Relaxed structures: I41/amd Sn(110) on P4/mbm Hf3Si2(100)

10 cells of Sn(110) on 5 of Hf3Si2(100), with [1-10] along [01-1]; the film is strained by +1.9% and −5.0% in the plane and +1.8% along its normal. The learned potential PET-MAD placed the film on the substrate, for up to three pairs of terminations. DFT then relaxed up to 6 Å on each side of the interface, with the rest of the substrate held and the rest of the film rigid, and the same atoms of each slab alone.

The interface (Hf60Si40Sn60), relaxed in r2SCAN+rVV10:
160
Lattice="3.6444 6.9865 0 -14.5775 6.9865 0 0 0 38.4" pbc="T T F"
Si -3.644 2.727 6.717
Si 0.001 2.727 6.717
Si -10.932 9.714 6.717
Si -7.288 9.714 6.717
Si -3.644 9.714 6.717
Hf -9.112 4.596 7.122
Hf -5.468 4.596 7.122
Hf -1.823 4.596 7.122
Hf 1.821 4.596 7.122
Hf -9.112 11.582 7.122
Hf -1.823 1.242 8.034
Hf -12.756 8.229 8.034
Hf -9.112 8.229 8.034
Hf -5.467 8.229 8.034
Hf -1.823 8.229 8.034
Si -10.933 6.122 8.368
Si -7.289 6.122 8.368
Si -3.645 6.122 8.368
Si 0 6.122 8.368
Si -10.933 13.109 8.368
Hf -7.291 3.494 9.319
Hf -3.646 3.494 9.319
Hf -0.002 3.494 9.319
Hf -10.935 10.48 9.319
Hf -7.291 10.48 9.319
Si 0 0.865 10.111
Si -10.933 7.851 10.111
Si -7.289 7.851 10.111
Si -3.644 7.851 10.111
Si 0 7.851 10.111
Hf -9.111 5.783 10.477
Hf -5.467 5.783 10.477
Hf -1.823 5.783 10.477
Hf 1.822 5.783 10.477
Hf -9.111 12.77 10.477
Hf -1.822 2.263 11.556
Hf -12.755 9.25 11.556
Hf -9.111 9.25 11.556
Hf -5.467 9.25 11.556
Hf -1.822 9.25 11.556
Si -7.289 4.357 11.892
Si -3.644 4.357 11.892
Si 0 4.357 11.892
Si -10.933 11.344 11.892
Si -7.289 11.344 11.892
Hf 0 0 12.756
Hf -10.933 6.987 12.756
Hf -7.289 6.987 12.756
Hf -3.644 6.987 12.756
Hf 0 6.987 12.756
Si -3.644 2.629 13.62
Si 0 2.629 13.62
Si -10.933 9.615 13.62
Si -7.289 9.615 13.62
Si -3.644 9.615 13.62
Hf -9.111 4.703 13.966
Hf -5.467 4.704 13.966
Hf -1.822 4.704 13.966
Hf 1.822 4.704 13.966
Hf -9.111 11.69 13.966
Hf -9.117 8.196 15.043
Hf -1.819 1.225 15.082
Hf -12.773 8.202 15.052
Hf -5.461 8.195 15.051
Hf -1.822 8.192 15.087
Si -10.932 6.12 15.361
Si -7.292 6.117 15.369
Si -3.636 6.118 15.4
Si 0.011 6.125 15.416
Si -10.935 13.117 15.386
Hf -3.645 3.477 16.246
Hf -10.972 10.474 16.232
Hf -7.286 10.467 16.23
Hf -3.633 10.464 16.223
Hf 0.015 3.486 16.269
Si -10.968 7.836 17.1
Si -7.28 7.816 17.115
Si 0.022 0.868 17.19
Si -3.656 7.855 17.162
Si 0.001 7.864 17.195
Hf -9.121 5.763 17.407
Hf -5.497 5.776 17.44
Hf -9.115 12.78 17.416
Hf -1.813 5.788 17.48
Hf 1.854 5.795 17.466
Hf -9.107 9.229 18.342
Hf -1.805 2.326 18.548
Hf -5.533 9.308 18.495
Hf -12.707 9.247 18.617
Hf -1.847 9.254 18.635
Si -7.319 4.291 18.777
Si 0.055 4.34 18.833
Si -3.691 4.363 18.764
Si -10.797 11.273 18.83
Si -7.416 11.339 18.826
Hf -10.758 6.954 19.677
Hf -3.932 6.965 19.724
Hf -7.413 7.004 19.816
Hf -10.779 13.804 19.821
Hf 0.241 6.989 19.854
Sn 1.986 4.612 20.726
Sn -9.198 4.735 20.713
Sn -1.812 5.138 20.694
Sn -5.735 4.766 20.867
Sn -3.558 2.719 21.06
Sn -8.725 9.576 21.105
Sn -0.602 2.157 21.328
Sn -5.588 8.827 21.479
Sn -12.385 8.14 21.616
Sn -2.427 8.228 21.682
Sn 1.376 6.976 22.747
Sn -10.309 12.961 23.014
Sn -7.511 7.217 23.059
Sn -7.609 11.635 23.118
Sn -4.343 6.171 23.295
Sn -3.852 10.376 23.371
Sn 1.227 3.355 23.462
Sn -10.201 8.795 23.509
Sn -1.667 4.639 23.693
Sn -0.674 8.997 23.874
Sn -13.648 7.948 25.333
Sn -7.476 9.501 25.282
Sn -10.779 6.649 25.399
Sn -4.632 8.304 25.421
Sn -10.48 11.04 25.428
Sn -1.74 2.316 25.512
Sn -5.124 4.234 25.549
Sn -7.993 5.484 25.472
Sn 1.108 5.573 25.485
Sn -1.823 6.892 25.563
Sn -0.268 3.854 27.507
Sn -3.183 5.251 27.507
Sn -6.099 6.648 27.507
Sn 3.012 6.648 27.507
Sn -9.014 8.046 27.507
Sn 0.097 8.046 27.507
Sn -11.93 9.443 27.507
Sn -2.819 9.443 27.507
Sn -5.734 10.84 27.507
Sn -8.65 12.238 27.507
Sn -0.448 1.76 29.681
Sn -3.363 3.157 29.681
Sn -6.279 4.555 29.681
Sn -9.194 5.952 29.681
Sn -0.083 5.952 29.681
Sn -12.11 7.349 29.681
Sn -2.999 7.349 29.681
Sn -5.915 8.746 29.681
Sn -8.83 10.144 29.681
Sn -11.745 11.541 29.681
Sn 1.194 3.153 31.708
Sn -1.722 4.55 31.708
Sn -4.637 5.947 31.708
Sn -7.553 7.345 31.708
Sn 1.558 7.345 31.708
Sn -10.468 8.742 31.708
Sn -1.357 8.742 31.708
Sn -4.273 10.139 31.708
Sn -7.189 11.537 31.708
Sn -10.104 12.934 31.708

The strained slab of I41/amd Sn(110) alone (Sn60), relaxed in r2SCAN+rVV10:
60
Lattice="3.6444 6.9865 0 -14.5775 6.9865 0 0 0 24" pbc="T T F"
Sn -0.858 2.402 6.799
Sn -3.772 3.802 6.798
Sn -6.689 5.198 6.799
Sn 2.421 5.198 6.799
Sn -9.604 6.594 6.798
Sn -0.494 6.594 6.799
Sn -12.52 7.991 6.797
Sn -3.41 7.991 6.798
Sn -6.325 9.388 6.798
Sn -9.24 10.787 6.799
Sn 1.309 3.296 8.757
Sn -1.606 4.693 8.758
Sn -4.522 6.091 8.758
Sn -7.438 7.488 8.758
Sn 1.672 7.489 8.758
Sn -10.354 8.886 8.757
Sn -1.243 8.887 8.756
Sn -4.159 10.284 8.757
Sn -7.074 11.681 8.758
Sn -9.989 13.079 8.757
Sn 0.651 1.36 10.996
Sn -2.264 2.757 10.997
Sn -5.18 4.154 10.997
Sn -8.095 5.551 10.997
Sn 1.015 5.552 10.996
Sn -11.011 6.949 10.997
Sn -1.901 6.95 10.996
Sn -4.816 8.347 10.996
Sn -7.732 9.744 10.996
Sn -10.647 11.141 10.996
Sn -0.265 3.792 13.006
Sn -3.18 5.19 13.006
Sn -6.096 6.587 13.006
Sn 3.015 6.587 13.006
Sn -9.011 7.984 13.006
Sn 0.1 7.984 13.006
Sn -11.927 9.382 13.006
Sn -2.816 9.382 13.006
Sn -5.731 10.779 13.006
Sn -8.647 12.176 13.006
Sn -0.445 1.699 15.18
Sn -3.36 3.096 15.18
Sn -6.276 4.493 15.18
Sn -9.191 5.891 15.18
Sn -0.081 5.891 15.18
Sn -12.107 7.288 15.18
Sn -2.996 7.288 15.18
Sn -5.912 8.685 15.18
Sn -8.827 10.082 15.18
Sn -11.742 11.48 15.18
Sn 1.197 3.091 17.208
Sn -1.719 4.489 17.208
Sn -4.634 5.886 17.208
Sn -7.55 7.283 17.208
Sn 1.561 7.283 17.208
Sn -10.465 8.681 17.208
Sn -1.354 8.681 17.208
Sn -4.27 10.078 17.208
Sn -7.186 11.475 17.208
Sn -10.101 12.873 17.208

The interface (Hf60Si40Sn60), relaxed in r2SCAN+rVV10:
160
Lattice="3.6444 6.9865 0 -14.5775 6.9865 0 0 0 38.4" pbc="T T F"
Hf -1.825 1.184 6.693
Hf -12.758 8.17 6.693
Hf -9.114 8.17 6.693
Hf -5.47 8.17 6.693
Hf -1.825 8.17 6.693
Si -10.935 6.174 6.933
Si -7.291 6.174 6.933
Si -3.647 6.174 6.933
Si -0.002 6.174 6.933
Si -10.935 13.161 6.933
Hf -3.647 3.489 7.699
Hf -0.003 3.489 7.699
Hf -10.936 10.475 7.699
Hf -7.292 10.475 7.699
Hf -3.647 10.475 7.699
Si -0.002 0.877 8.649
Si -10.935 7.864 8.649
Si -7.291 7.864 8.649
Si -3.646 7.864 8.649
Si -0.002 7.864 8.649
Hf -9.112 5.804 9.003
Hf -5.468 5.804 9.003
Hf -1.823 5.804 9.003
Hf 1.821 5.804 9.003
Hf -9.112 12.79 9.003
Hf -1.823 2.3 10.016
Hf -12.756 9.287 10.016
Hf -9.112 9.287 10.016
Hf -5.467 9.287 10.016
Hf -1.823 9.287 10.016
Si -7.29 4.351 10.376
Si -3.645 4.351 10.376
Si -0.001 4.351 10.376
Si -10.934 11.338 10.376
Si -7.29 11.338 10.376
Hf -10.937 6.985 11.257
Hf -7.293 6.985 11.257
Hf -3.648 6.985 11.257
Hf -0.004 6.985 11.257
Hf 3.641 6.985 11.257
Si -3.644 2.629 12.098
Si 0 2.629 12.098
Si -10.933 9.615 12.098
Si -7.289 9.615 12.098
Si -3.644 9.615 12.098
Hf -9.111 4.703 12.444
Hf -5.467 4.704 12.444
Hf -1.822 4.704 12.444
Hf 1.822 4.704 12.444
Hf -9.111 11.69 12.444
Hf -1.822 1.21 13.517
Hf -12.755 8.197 13.517
Hf -9.111 8.197 13.517
Hf -5.467 8.197 13.517
Hf -1.822 8.197 13.517
Si -10.933 6.122 13.863
Si -7.289 6.122 13.863
Si -3.644 6.122 13.863
Si 0 6.122 13.863
Si -10.933 13.109 13.863
Hf -7.282 3.493 14.725
Hf -3.652 3.491 14.715
Hf 0.01 3.492 14.715
Hf -10.942 10.479 14.715
Hf -7.28 10.481 14.713
Si -0.001 0.854 15.595
Si -10.937 7.84 15.601
Si -7.291 7.849 15.585
Si -3.641 7.837 15.608
Si -0.01 7.849 15.595
Hf -9.1 5.787 15.943
Hf -5.468 5.792 15.93
Hf -1.824 5.79 15.948
Hf 1.821 5.806 15.929
Hf -9.112 12.774 15.951
Hf -1.812 2.286 16.975
Hf -12.769 9.282 16.983
Hf -9.103 9.265 16.994
Hf -5.45 9.283 16.977
Hf -1.819 9.276 17.004
Si -7.269 4.361 17.344
Si -3.667 4.376 17.301
Si 0.02 4.383 17.318
Si -7.28 11.338 17.32
Si -10.963 11.366 17.301
Hf -7.215 6.96 18.207
Hf -0.039 6.965 18.249
Hf -11.01 6.953 18.273
Hf -3.712 6.96 18.325
Hf -10.883 13.947 18.296
Si -3.591 2.673 18.991
Si -0.043 2.657 19.025
Si -7.157 9.624 19.029
Si -10.935 9.661 18.963
Si -3.752 9.633 19.075
Hf -1.833 4.667 19.275
Hf -9.113 11.538 19.306
Hf -5.463 4.591 19.381
Hf -9.097 4.711 19.358
Hf 1.816 4.663 19.385
Sn -9.09 8.023 20.288
Sn -1.909 0.976 20.403
Sn -1.832 8.288 20.372
Sn -12.69 8.386 20.416
Sn -6.154 7.06 20.97
Sn -10.676 12.87 21.398
Sn -11.106 5.514 21.459
Sn -3.472 5.735 21.452
Sn -0.225 4.775 21.687
Sn -5.223 9.944 21.761
Sn -9.98 9.886 22.476
Sn -4.778 3.445 22.752
Sn -1.756 2.52 22.996
Sn -7.272 5.303 23.201
Sn -13.605 8.116 23.339
Sn -3.753 7.982 23.382
Sn 2.092 5.044 23.475
Sn -9.925 6.859 23.64
Sn -0.869 6.907 23.605
Sn -7.338 9.672 23.68
Sn -4.797 5.853 25.25
Sn 1.545 7.504 25.382
Sn -1.824 4.798 25.489
Sn -10.115 13.045 25.544
Sn 1.066 3.323 25.601
Sn -7.409 7.434 25.55
Sn -10.662 9.059 25.604
Sn -1.542 9.128 25.566
Sn -4.417 10.408 25.559
Sn -7.336 11.831 25.564
Sn -0.207 1.626 27.567
Sn -3.123 3.023 27.567
Sn -6.038 4.42 27.567
Sn -8.954 5.817 27.567
Sn 0.157 5.817 27.567
Sn -11.869 7.215 27.567
Sn -2.758 7.215 27.567
Sn -5.674 8.612 27.567
Sn -8.589 10.009 27.567
Sn -11.505 11.407 27.567
Sn -0.023 3.724 29.74
Sn -2.938 5.121 29.74
Sn -5.854 6.518 29.74
Sn 3.257 6.518 29.74
Sn -8.769 7.916 29.74
Sn 0.342 7.916 29.74
Sn -11.685 9.313 29.74
Sn -2.574 9.313 29.74
Sn -5.489 10.71 29.74
Sn -8.405 12.107 29.74
Sn -1.661 2.322 31.768
Sn -4.577 3.719 31.768
Sn -7.492 5.117 31.768
Sn 1.619 5.117 31.768
Sn -10.408 6.514 31.768
Sn -1.297 6.514 31.768
Sn -13.323 7.911 31.768
Sn -4.212 7.911 31.768
Sn -7.128 9.308 31.768
Sn -10.043 10.706 31.768

The interface (Hf60Si40Sn60), relaxed in r2SCAN+rVV10:
160
Lattice="3.6444 6.9865 0 -14.5775 6.9865 0 0 0 38.4" pbc="T T F"
Hf -0.001 0.05 6.594
Hf -10.934 7.037 6.594
Hf -7.29 7.037 6.594
Hf -3.645 7.037 6.594
Hf -0.001 7.037 6.594
Si -3.645 2.673 7.342
Si -0.001 2.673 7.342
Si -10.934 9.66 7.342
Si -7.29 9.66 7.342
Si -3.645 9.66 7.342
Hf -9.113 4.725 7.729
Hf -5.468 4.725 7.729
Hf -1.824 4.725 7.729
Hf 1.821 4.725 7.729
Hf -9.113 11.711 7.729
Hf -1.822 1.208 8.77
Hf -12.755 8.195 8.77
Hf -9.111 8.195 8.77
Hf -5.466 8.195 8.77
Hf -1.822 8.195 8.77
Si -10.933 6.121 9.118
Si -7.288 6.121 9.118
Si -3.644 6.121 9.118
Si 0 6.121 9.118
Si -10.933 13.108 9.118
Hf -7.29 3.501 9.98
Hf -3.646 3.501 9.98
Hf -0.001 3.501 9.98
Hf -10.934 10.488 9.98
Hf -7.29 10.488 9.98
Si 0 0.863 10.85
Si -10.933 7.85 10.85
Si -7.288 7.85 10.85
Si -3.644 7.85 10.85
Si 0.001 7.85 10.85
Hf -9.111 5.775 11.196
Hf -5.467 5.775 11.196
Hf -1.823 5.775 11.196
Hf 1.822 5.775 11.196
Hf -9.111 12.761 11.196
Hf -1.822 2.283 12.254
Hf -12.755 9.269 12.254
Hf -9.111 9.269 12.254
Hf -5.467 9.269 12.254
Hf -1.822 9.269 12.254
Si -7.289 4.357 12.6
Si -3.644 4.357 12.6
Si 0 4.357 12.6
Si -10.933 11.344 12.6
Si -7.289 11.344 12.6
Hf 0 0 13.464
Hf -10.933 6.987 13.464
Hf -7.289 6.987 13.464
Hf -3.644 6.987 13.464
Hf 0 6.987 13.464
Si -3.644 2.629 14.328
Si 0 2.629 14.328
Si -10.933 9.615 14.328
Si -7.289 9.615 14.328
Si -3.644 9.615 14.328
Hf -9.109 4.704 14.678
Hf -5.46 4.705 14.693
Hf -1.825 4.707 14.687
Hf 1.816 4.705 14.688
Hf -9.118 11.69 14.684
Hf -1.838 1.191 15.747
Hf -12.771 8.193 15.744
Hf -9.094 8.186 15.725
Hf -5.461 8.188 15.749
Hf -1.824 8.2 15.759
Si -10.936 6.108 16.083
Si -7.278 6.118 16.093
Si -3.629 6.124 16.12
Si -0.013 6.117 16.11
Si -10.943 13.109 16.097
Hf -10.895 10.48 16.948
Hf -3.679 10.482 16.94
Hf -3.599 3.487 16.967
Hf -0.076 3.473 16.96
Hf -7.296 10.467 16.968
Si -10.888 7.882 17.704
Si -0.035 0.856 17.808
Si -7.289 7.867 17.781
Si -3.645 7.853 17.817
Si -0.012 7.863 17.817
Hf -9.11 5.781 18.127
Hf -5.475 5.769 18.206
Hf -1.788 5.788 18.235
Hf 1.785 5.765 18.176
Hf -9.133 12.773 18.178
Hf -12.727 9.224 19.067
Hf -1.877 9.37 19.102
Hf -5.446 9.232 19.239
Hf -9.105 9.293 19.232
Hf -1.864 2.219 19.274
Si -7.353 4.323 19.536
Si -11.019 11.248 19.533
Si -7.242 11.297 19.507
Si 0.08 4.18 19.56
Si -3.659 4.278 19.551
Sn -10.963 7.144 20.357
Sn -7.542 6.979 20.598
Sn 2.137 6.654 21.075
Sn -0.667 7.811 21.236
Sn -4.691 6.181 21.293
Sn -1.716 4.575 21.455
Sn -9.362 11.923 21.459
Sn -3.535 9.178 21.615
Sn -12.982 9.393 21.881
Sn -6.411 10.424 21.893
Sn -3.087 2.648 23.341
Sn -5.817 4.202 23.288
Sn 0.496 5.438 23.33
Sn -8.606 5.582 23.266
Sn -8.768 9.336 23.307
Sn -0.441 1.198 23.432
Sn -11.447 6.901 23.401
Sn -2.481 6.877 23.565
Sn -11.322 10.982 23.649
Sn -5.572 8.119 23.773
Sn -8.015 11.589 25.419
Sn -10.879 13.166 25.548
Sn 0.492 3.227 25.615
Sn -2.4 4.551 25.581
Sn -8.24 7.421 25.625
Sn 0.669 7.523 25.586
Sn -2.267 9.054 25.618
Sn -5.142 10.436 25.574
Sn -5.246 5.877 25.704
Sn -11.212 8.812 25.684
Sn -1.411 2.09 27.641
Sn -4.327 3.487 27.641
Sn -7.242 4.884 27.641
Sn 1.869 4.884 27.641
Sn -10.158 6.281 27.641
Sn -1.047 6.281 27.641
Sn -13.073 7.679 27.641
Sn -3.962 7.679 27.641
Sn -6.878 9.076 27.641
Sn -9.793 10.473 27.641
Sn -1.227 4.188 29.815
Sn -4.143 5.585 29.815
Sn -7.058 6.982 29.815
Sn 2.053 6.982 29.815
Sn -9.973 8.38 29.815
Sn -0.863 8.38 29.815
Sn -12.889 9.777 29.815
Sn -3.778 9.777 29.815
Sn -6.694 11.174 29.815
Sn -9.609 12.571 29.815
Sn 0.05 1.389 31.843
Sn -2.865 2.786 31.843
Sn -5.781 4.183 31.843
Sn -8.696 5.58 31.843
Sn 0.414 5.581 31.843
Sn -11.612 6.978 31.843
Sn -2.501 6.978 31.843
Sn -5.417 8.375 31.843
Sn -8.332 9.772 31.843
Sn -11.248 11.17 31.843
